Relaxed structures from a DFT study of B on Si's site next to interstitial H in Si2N2O (Cmc21)

They can include metastable forms, forms that only their symmetry keeps from distorting, and reference structures, such as a clean host or a free molecule. Many lattices were held, and may come from another functional. Learned potentials proposed many of the starting structures, and made any amorphous part.

A supercell with the defect (1 B, 1 H, 64 N, 32 O and 63 Si atoms, charge -1, net moment 1 μB), relaxed in HSE06:
161
Lattice="4.4423 8.2515 -9.7118 -4.4423 -8.2515 -9.7118 -13.327 -2.7505 0" pbc="T T T"
N -1.955 -0.707 -18.689
Si -11.747 -3.578 -17.001
Si -10.464 -0.81 -16.972
Si -7.311 -0.821 -16.997
Si -1.579 -0.842 -17.02
O -13.325 -3.894 -16.779
O -8.885 -1.131 -16.762
N -11.364 -2.078 -16.24
N -6.399 -2.067 -16.234
N -2.49 -2.075 -16.235
N -6.938 0.686 -16.237
N -1.961 0.662 -16.25
Si -10.459 -4.679 -14.567
Si -7.308 -4.684 -14.565
Si -11.739 -1.924 -14.569
Si -6.027 -1.919 -14.562
Si -2.874 -1.927 -14.568
Si -7.33 0.836 -14.564
Si -1.573 0.811 -14.581
Si -10.501 0.866 -14.501
O 0.003 1.108 -14.378
O -8.883 -4.371 -14.33
O -4.449 -1.608 -14.327
O -8.897 1.155 -14.325
N -10.836 -6.187 -13.812
N -11.37 -3.434 -13.811
N -6.398 -3.431 -13.81
N -2.497 -3.433 -13.807
N -10.838 -0.684 -13.815
N -6.951 -0.677 -13.81
N -1.956 -0.686 -13.806
N -6.38 2.07 -13.816
N -2.471 2.064 -13.815
Si -7.303 -6.354 -12.138
Si -10.459 -6.33 -12.14
Si -11.741 -3.562 -12.139
Si -6.029 -3.578 -12.138
Si -2.871 -3.579 -12.135
Si -7.342 -0.813 -12.138
Si -1.572 -0.832 -12.135
Si -10.51 -0.741 -12.132
Si -5.994 1.931 -12.144
Si -2.823 1.942 -12.136
H 0.004 2.207 -12.14
Si -1.416 4.684 -12.147
B 1.599 4.715 -12.139
O -8.885 -6.645 -11.904
O -13.32 -3.884 -11.907
O -4.45 -3.876 -11.897
O -8.919 -1.07 -11.884
O -4.41 1.664 -11.902
O 0.151 4.484 -11.921
N -15.284 -7.575 -11.376
N -11.376 -7.576 -11.386
N -10.836 -4.821 -11.384
N -6.925 -4.84 -11.384
N -11.361 -2.062 -11.382
N -6.431 -2.076 -11.386
N -2.481 -2.08 -11.373
N -6.904 0.682 -11.385
N -1.969 0.658 -11.365
N -10.909 0.773 -11.438
N -6.386 3.434 -11.389
N -2.381 3.435 -11.386
N 1.972 6.092 -11.425
Si -10.495 0.862 -9.786
Si 1.574 6.291 -9.778
Si -16.19 -10.174 -9.707
Si -6.019 -7.453 -9.721
Si -14.907 -7.422 -9.701
Si -11.753 -7.428 -9.715
Si -10.458 -4.673 -9.713
Si -7.306 -4.689 -9.714
Si -11.747 -1.915 -9.718
Si -6.034 -1.923 -9.719
Si -2.874 -1.928 -9.703
Si -7.326 0.838 -9.724
Si -1.575 0.813 -9.698
Si -5.997 3.578 -9.722
Si -2.827 3.582 -9.731
Si -1.557 6.332 -9.721
O -13.329 -7.11 -9.477
O -4.442 -7.126 -9.478
O -8.881 -4.372 -9.478
O -4.454 -1.614 -9.495
O -8.901 1.149 -9.515
O 0 1.115 -9.464
O -4.414 3.88 -9.519
O 0.01 6.656 -9.484
N -11.371 -8.931 -8.956
N -10.842 -6.178 -8.955
N -6.927 -6.193 -8.959
N -11.366 -3.424 -8.956
N -6.401 -3.432 -8.959
N -10.84 -0.656 -8.981
N -6.941 -0.672 -8.96
N -6.395 2.076 -8.959
N -2.478 2.074 -8.952
N -6.908 4.823 -8.956
N 1.941 4.822 -8.951
N -15.287 -8.923 -8.938
N -2.493 -3.429 -8.938
N -1.968 -0.687 -8.931
N -1.941 4.83 -8.949
Si -10.461 -6.324 -7.284
Si -7.31 -6.335 -7.288
Si -11.751 -3.571 -7.286
Si -6.021 -3.579 -7.286
Si -2.868 -3.577 -7.258
Si -10.464 -0.81 -7.311
Si -7.316 -0.826 -7.289
Si -1.583 -0.843 -7.255
Si -6.016 1.922 -7.289
Si -2.862 1.922 -7.283
Si -1.573 4.679 -7.28
Si 1.572 4.677 -7.293
O -8.887 -6.645 -7.054
O -4.449 -3.889 -7.054
O -8.891 -1.135 -7.06
O -4.44 1.609 -7.056
O -13.324 -3.895 -7.047
O -0.002 4.363 -7.03
N -15.292 -7.567 -6.489
N -10.825 -4.813 -6.528
N -6.93 -4.829 -6.528
N -11.374 -2.06 -6.538
N -6.404 -2.073 -6.531
N -2.484 -2.088 -6.483
N -10.84 0.683 -6.529
N -6.934 0.678 -6.529
N -1.95 0.677 -6.52
N -6.393 3.426 -6.527
N -2.49 3.43 -6.525
Si -10.439 -4.671 -4.856
Si -11.746 -1.92 -4.863
Si -6.002 -1.925 -4.859
Si -10.461 0.827 -4.86
Si -7.311 0.82 -4.856
Si -7.281 -4.671 -4.847
Si -2.869 -1.965 -4.787
Si -1.571 0.809 -4.845
O -8.862 -4.357 -4.616
O -4.442 -1.566 -4.636
O -8.886 1.147 -4.623
O 0.006 1.142 -4.623
N -11.358 -3.424 -4.103
N -6.341 -3.439 -4.102
N -10.831 -0.677 -4.097
N -6.942 -0.689 -4.104
N -1.94 -0.689 -4.094
N -2.485 2.064 -4.096
N -2.512 -3.429 -3.979
Si -11.749 -3.574 -2.431
Si -1.583 -0.894 -2.424
Si -10.453 -0.826 -2.425
Si -7.298 -0.843 -2.428
O -13.314 -3.886 -2.196
O -8.879 -1.139 -2.186
N -11.366 -2.069 -1.667
N -6.373 -2.077 -1.677
N -1.959 0.642 -1.674
